Relaxed structures from a DFT study of these cases:
- solid W(C20H30Si)H2 (C20H30Si has SMILES Cc1c(C)c(C)[c-]([Si](C)(C)[c-]2c(C)c(C)c(C)c2C)c1C); molecular crystal, 4 formula units per primitive cell
- gaseous W(C20H30Si)H2 (C20H30Si has SMILES Cc1c(C)c(C)[c-]([Si](C)(C)[c-]2c(C)c(C)c(C)c2C)c1C); 4 formula units per primitive cell

They can include metastable forms, forms that only their symmetry keeps from distorting, and reference structures, such as a clean host or a free molecule. Many lattices were held, and may come from another functional.

The crystal (W(C20H30Si)H2), relaxed in rev-vdW-DF2 with the lattice free:
{"group": "P-1", "cell": {"a": 10.213, "b": 12.985, "c": 15.204, "alpha": 102.85, "beta": 105.96, "gamma": 96.37}, "sites": [["C", "2i", 0.0158, 0.9114, 0.1745], ["C", "2i", 0.0188, 0.7949, 0.0347], ["C", "2i", 0.0245, 0.7415, 0.6409], ["C", "2i", 0.0492, 0.5575, 0.3023], ["C", "2i", 0.053, 0.9711, 0.2767], ["C", "2i", 0.0774, 0.7203, 0.9715], ["C", "2i", 0.0783, 0.8268, 0.1363], ["C", "2i", 0.0817, 0.1359, 0.9914], ["C", "2i", 0.0845, 0.0646, 0.9022], ["C", "2i", 0.0936, 0.287, 0.6076], ["C", "2i", 0.1356, 0.6841, 0.6187], ["C", "2i", 0.1371, 0.6196, 0.5265], ["C", "2i", 0.1533, 0.9447, 0.5448], ["C", "2i", 0.1538, 0.9691, 0.8879], ["C", "2i", 0.1947, 0.7829, 0.1905], ["C", "2i", 0.211, 0.2542, 0.2129], ["C", "2i", 0.2345, 0.778, 0.4493], ["C", "2i", 0.243, 0.4593, 0.0978], ["C", "2i", 0.2462, 0.6638, 0.6912], ["C", "2i", 0.255, 0.5631, 0.5459], ["C", "2i", 0.2574, 0.8772, 0.5259], ["C", "2i", 0.2741, 0.7071, 0.7957], ["C", "2i", 0.2894, 0.4738, 0.4797], ["C", "2i", 0.2905, 0.3776, 0.0325], ["C", "2i", 0.3091, 0.4932, 0.9137], ["C", "2i", 0.3182, 0.5908, 0.6474], ["C", "2i", 0.3266, 0.3966, 0.9513], ["C", "2i", 0.3286, 0.0725, 0.1346], ["C", "2i", 0.3346, 0.2766, 0.0474], ["C", "2i", 0.3721, 0.1517, 0.4552], ["C", "2i", 0.3725, 0.7546, 0.45], ["C", "2i", 0.3875, 0.3102, 0.9143], ["C", "2i", 0.3925, 0.2347, 0.971], ["C", "2i", 0.4053, 0.9127, 0.5684], ["C", "2i", 0.4096, 0.6756, 0.3769], ["C", "2i", 0.4364, 0.5462, 0.6987], ["C", "2i", 0.4477, 0.3015, 0.8343], ["C", "2i", 0.4728, 0.1448, 0.9618], ["C", "2i", 0.4742, 0.8384, 0.5229], ["C", "2i", 0.4774, 0.013, 0.6456], ["H", "2i", 0.0153, 0.5912, 0.2408], ["H", "2i", 0.017, 0.7034, 0.8963], ["H", "2i", 0.0369, 0.5049, 0.7019], ["H", "2i", 0.0392, 0.0095, 0.7039], ["H", "2i", 0.0406, 0.2378, 0.4208], ["H", "2i", 0.0449, 0.3101, 0.3355], ["H", "2i", 0.0567, 0.8972, 0.5436], ["H", "2i", 0.0686, 0.816, 0.6981], ["H", "2i", 0.0816, 0.643, 0.9899], ["H", "2i", 0.0816, 0.8944, 0.8781], ["H", "2i", 0.0824, 0.3236, 0.8539], ["H", "2i", 0.101, 0.2165, 0.5551], ["H", "2i", 0.1045, 0.9244, 0.3237], ["H", "2i", 0.1173, 0.2678, 0.677], ["H", "2i", 0.1242, 0.0477, 0.2913], ["H", "2i", 0.1254, 0.9904, 0.4911], ["H", "2i", 0.1369, 0.5179, 0.2958], ["H", "2i", 0.1385, 0.1989, 0.2307], ["H", "2i", 0.1637, 0.4237, 0.1239], ["H", "2i", 0.1711, 0.3294, 0.2135], ["H", "2i", 0.1744, 0.3544, 0.6132], ["H", "2i", 0.1766, 0.1951, 0.7983], ["H", "2i", 0.1842, 0.7565, 0.9783], ["H", "2i", 0.1848, 0.6962, 0.1599], ["H", "2i", 0.189, 0.9611, 0.8247], ["H", "2i", 0.1951, 0.0034, 0.6148], ["H", "2i", 0.1978, 0.5171, 0.061], ["H", "2i", 0.1996, 0.7956, 0.2655], ["H", "2i", 0.2073, 0.6559, 0.8214], ["H", "2i", 0.2198, 0.5269, 0.9265], ["H", "2i", 0.2326, 0.3952, 0.4777], ["H", "2i", 0.2445, 0.9742, 0.9485], ["H", "2i", 0.2526, 0.789, 0.8131], ["H", "2i", 0.2556, 0.0222, 0.1566], ["H", "2i", 0.2621, 0.4806, 0.4065], ["H", "2i", 0.2917, 0.4726, 0.8367], ["H", "2i", 0.2947, 0.8233, 0.1885], ["H", "2i", 0.3111, 0.2722, 0.2701], ["H", "2i", 0.3196, 0.1126, 0.3797], ["H", "2i", 0.3291, 0.6036, 0.3417], ["H", "2i", 0.3306, 0.5051, 0.1605], ["H", "2i", 0.3326, 0.1027, 0.4964], ["H", "2i", 0.3419, 0.2308, 0.4715], ["H", "2i", 0.3593, 0.0188, 0.0803], ["H", "2i", 0.3824, 0.7091, 0.8357], ["H", "2i", 0.3882, 0.8317, 0.6979], ["H", "2i", 0.3948, 0.3419, 0.7821], ["H", "2i", 0.3991, 0.4657, 0.7048], ["H", "2i", 0.4008, 0.4712, 0.5028], ["H", "2i", 0.4026, 0.5566, 0.9474], ["H", "2i", 0.4117, 0.0397, 0.6895], ["H", "2i", 0.4155, 0.8224, 0.0202], ["H", "2i", 0.4218, 0.1085, 0.1964], ["H", "2i", 0.4257, 0.7125, 0.3209], ["H", "2i", 0.4268, 0.0001, 0.307], ["H", "2i", 0.4391, 0.0917, 0.8891], ["H", "2i", 0.4395, 0.2171, 0.7968], ["H", "2i", 0.4414, 0.6609, 0.1386], ["H", "2i", 0.4631, 0.0953, 0.0103], ["H", "2i", 0.486, 0.462, 0.339], ["H", "2i", 0.4888, 0.5979, 0.7709], ["H", "2i", 0.4934, 0.9212, 0.3843], ["H", "2i", 0.4936, 0.3503, 0.5912], ["H", "2i", 0.4969, 0.7225, 0.6317], ["Si", "2i", 0.0774, 0.666, 0.4143], ["Si", "2i", 0.2409, 0.1836, 0.1001], ["W", "2i", 0.1637, 0.2367, 0.9106], ["W", "2i", 0.3309, 0.7428, 0.5872]]}

A free molecule (20 C, 32 H, 1 Si and 1 W atoms), relaxed in rev-vdW-DF2:
54
pbc="F F F"
H -2.562 2.183 -2.617
H -1.217 2.532 -3.73
H -1.23 3.229 -2.091
H -2.812 -1.602 -2.423
H -2.316 -0.86 -3.965
H -3.24 0.083 -2.771
H -2.715 1.801 2.751
H -1.394 2.932 2.409
H -1.423 2.043 3.952
H -2.474 -1.364 3.718
H -2.876 -1.93 2.077
H -3.367 -0.307 2.597
H 1.803 2.62 -2.649
H 2.346 2.283 -1
H 0.897 3.271 -1.26
H -1.18 -2.959 -1.846
H 0.465 -3.097 -1.216
H 0.211 -2.853 -2.953
H 0.725 3.103 1.845
H 2.155 2.268 1.225
H 1.796 2.218 2.96
H -1.155 -3.19 1.259
H -0.048 -3.175 2.655
H 0.6 -3.215 1.01
H 3.66 1.408 0.279
H 4.353 0.194 -0.816
H 4.386 -0.064 0.944
H 3.444 -2.66 0.842
H 3.63 -2.472 -0.917
H 2.185 -3.257 -0.26
H -2.283 -0.385 -0.072
H -1.646 1.628 0.059
C -1.476 2.332 -2.675
C -2.452 -0.673 -2.884
C -1.636 1.966 2.871
C -2.564 -1.054 2.661
C 1.454 2.395 -1.624
C -0.156 -2.572 -1.949
C 1.34 2.197 1.953
C -0.198 -2.792 1.629
C 3.776 0.332 0.114
C 2.899 -2.444 -0.092
C -0.728 1.134 -2.178
C -1.164 -0.216 -2.272
C -0.841 0.851 2.265
C -1.261 -0.505 2.171
C 0.599 1.162 -1.623
C -0.126 -1.083 -1.774
C 0.509 0.962 1.775
C -0.189 -1.292 1.624
C 1.013 -0.23 -1.391
C 0.953 -0.392 1.398
Si 2.202 -0.697 0.007
W -0.673 0.213 -0.002

A free molecule (20 C, 32 H, 1 Si and 1 W atoms), relaxed in rev-vdW-DF2:
54
pbc="F F F"
H 2.282 3.598 -0.072
H 1.75 3.97 -1.73
H 2.79 2.559 -1.415
H -0.849 3.371 2.053
H -0.794 4.545 0.715
H 0.715 3.946 1.445
H 3.489 -1.143 2.165
H 3.747 -1.439 0.435
H 3.407 -2.803 1.529
H 0.218 -0.554 3.997
H 1.952 -0.776 3.707
H 0.919 -2.191 4.021
H 0.637 1.425 -3.787
H 0.96 -0.214 -3.189
H 2.117 1.077 -2.859
H -2.563 1.866 1.721
H -3.298 0.82 0.489
H -3.241 2.569 0.231
H 2.708 -1.769 -1.596
H 1.161 -2.245 -2.324
H 2.022 -3.382 -1.278
H -1.769 -0.845 3.159
H -2.163 -2.442 2.477
H -2.721 -0.96 1.677
H -0.383 -1.627 -3.55
H -2.133 -1.405 -3.704
H -1.491 -2.896 -2.979
H -3.757 -1.133 -0.005
H -3.597 -2.415 -1.215
H -3.991 -0.758 -1.727
H 0.651 1.108 1.927
H 2.14 0.753 0.469
C 1.953 3.15 -1.019
C -0.3 3.655 1.145
C 3.16 -1.749 1.31
C 0.96 -1.208 3.52
C 1.045 0.848 -2.936
C -2.676 1.709 0.638
C 1.769 -2.314 -1.416
C -1.879 -1.405 2.219
C -1.341 -1.806 -3.05
C -3.393 -1.35 -1.015
C 0.727 2.312 -0.829
C -0.283 2.541 0.146
C 1.691 -1.602 1.063
C 0.7 -1.361 2.054
C 0.333 1.205 -1.664
C -1.346 1.591 -0.045
C 1.049 -1.789 -0.21
C -0.602 -1.384 1.434
C -0.994 0.758 -1.205
C -0.402 -1.689 0.006
Si -1.564 -1.043 -1.343
W 0.478 0.319 0.41
